Relaxed point defects in CuGaTeS (Cc)

Each is one defect in a periodic cell, named by the atoms that it adds and removes. Nearby atoms may have rearranged, and its site needn't be the most stable one. Unless it was free, the lattice is the bulk crystal's, which may come from another functional.

One S vacancy (Cu16Ga16S15Te16), relaxed in r2SCAN+rVV10:
63
Lattice="-7.9839 -7.9851 0.0075 7.9839 -7.9851 -0.0075 -23.7684 0 11.2161" pbc="T T T"
Ga -3.687 -7.13 0.022
Ga 4.385 -7.102 -0.003
Cu -0.004 -6.773 0.002
Ga 0.48 -11.487 0.066
Cu -3.93 -10.855 0.051
Cu 0.447 -13.93 0.667
Te 0.215 -9.096 1.275
S -3.735 -9.006 1.4
Te -7.791 -8.743 1.369
S 0.248 -4.953 1.385
S -3.723 -1.009 1.389
Te -3.569 -12.973 1.501
Te -3.917 -4.95 1.453
Cu -6.334 -5.132 2.678
Ga -9.037 -5.049 2.661
Ga -5.615 -0.881 2.732
Cu -5.884 -13.184 2.754
Cu -1.878 -9.284 2.751
Cu -9.895 -9.166 2.818
Ga -5.594 -8.835 2.788
Ga -1.628 -4.867 2.793
Te -1.756 -7.088 4.149
S -9.6 -3.106 4.122
S -9.683 -10.975 4.191
Te -5.74 -11.028 4.173
Te -9.752 -7.053 4.25
S -13.682 -7.01 4.161
S -5.749 -6.937 4.153
Te -5.807 -3.054 4.174
Cu -11.901 -14.767 5.542
Ga -11.455 -3.174 5.514
Ga -11.559 -11.13 5.581
Cu -7.877 -10.776 5.591
Cu -15.906 -10.736 5.623
Ga -7.553 -7.151 5.628
Ga -15.527 -7.129 5.586
Cu -11.923 -6.806 5.605
Te -19.67 -8.959 6.948
Te -15.678 -12.927 7.019
S -15.628 -8.974 7.027
Te -11.707 -8.942 7.044
S -19.625 -5.011 6.983
Te -15.686 -4.95 6.993
S -11.618 -5.013 6.982
S -15.612 -1.025 7.03
Cu -17.814 -13.21 8.414
Cu -21.769 -9.186 8.407
Ga -17.501 -8.816 8.415
Cu -17.844 -5.231 8.398
Ga -21.46 -4.85 8.428
Ga -13.459 -4.834 8.378
Cu -13.851 -9.159 8.473
Ga -17.454 -0.918 8.458
S -21.529 -10.978 9.776
Te -17.633 -11.034 9.802
S -25.599 -7.003 9.84
Te -21.61 -7.034 9.834
S -17.548 -6.99 9.816
Te -21.754 -14.932 9.921
Te -25.565 -11.102 9.856
S -21.527 -2.984 9.853
Cu -19.757 -10.796 11.21
Ga -23.416 -3.043 11.209
